Relaxed structures: P4/nmm SrHBr(001) on Fm-3m MgO(100)

1 cell of SrHBr(001) on 2 of MgO(100), with [010] along [001]; the film is strained by −0.7% and −0.7% in the plane and +1.0% along its normal. The learned potential PET-MAD placed the film on the substrate, for up to three pairs of terminations. DFT then relaxed up to 6 Å on each side of the interface, with the rest of the substrate held and the rest of the film rigid, and the same atoms of each slab alone.

The interface (6 Br, 6 H, 18 Mg, 18 O and 6 Sr atoms), relaxed in r2SCAN+rVV10:
54
Lattice="2.9591 2.9591 0 -2.9591 2.9591 0 0 0 53.76" pbc="T T F"
O 1.477 1.479 6.923
Mg -0.003 2.959 6.939
Mg 2.956 2.959 6.939
O 1.477 4.438 6.923
Mg 1.477 1.479 9.027
O -0.003 2.958 9.045
O 2.956 2.959 9.045
Mg 1.477 4.439 9.027
O 1.478 1.479 11.139
Mg -0.002 2.959 11.121
Mg 2.957 2.959 11.121
O 1.478 4.438 11.139
O 0 0 13.221
Mg -1.48 1.48 13.221
Mg 1.48 1.48 13.221
O 0 2.959 13.221
Mg 0 0 15.314
O -1.48 1.48 15.314
O 1.48 1.48 15.314
Mg 0 2.959 15.314
O 0 0 17.406
Mg -1.48 1.48 17.406
Mg 1.48 1.48 17.406
O 0 2.959 17.406
Mg 0 0 19.506
O -1.48 1.479 19.508
O 1.479 1.479 19.508
Mg 0 2.959 19.509
O 0 0 21.604
Mg -1.48 1.479 21.614
Mg 1.48 1.479 21.614
O 0 2.959 21.611
Mg 0 0 23.67
O -1.48 1.479 23.738
O 1.48 1.479 23.738
Mg 0 2.959 23.728
Br -0.011 2.933 26.882
Sr -0.012 5.891 28.129
H -1.492 4.411 29.492
H 1.468 4.411 29.492
Sr -0.012 2.931 30.86
Br -0.012 5.889 32.036
Br -0.012 2.93 34.255
Sr -0.012 5.889 35.429
H -1.491 4.41 36.805
H 1.468 4.41 36.805
Sr -0.012 2.93 38.18
Br -0.012 5.889 39.355
Br -0.012 2.93 41.574
Sr -0.019 5.891 42.763
H -1.498 4.41 44.126
H 1.465 4.411 44.126
Sr -0.013 2.932 45.476
Br -0.013 5.893 46.769

The strained slab of P4/nmm SrHBr(001) alone (6 Br, 6 H and 6 Sr atoms), relaxed in r2SCAN+rVV10:
18
Lattice="2.9591 2.9591 0 -2.9591 2.9591 0 0 0 33.6" pbc="T T F"
Br -0.014 2.929 6.863
Sr -0.012 5.887 8.13
H -1.493 4.407 9.487
H 1.466 4.408 9.487
Sr -0.013 2.928 10.85
Br -0.013 5.885 12.026
Br -0.013 2.926 14.245
Sr -0.013 5.885 15.419
H -1.492 4.406 16.794
H 1.467 4.406 16.794
Sr -0.013 2.926 18.17
Br -0.013 5.885 19.344
Br -0.013 2.926 21.563
Sr -0.019 5.887 22.753
H -1.498 4.406 24.116
H 1.465 4.407 24.116
Sr -0.014 2.928 25.466
Br -0.014 5.889 26.759
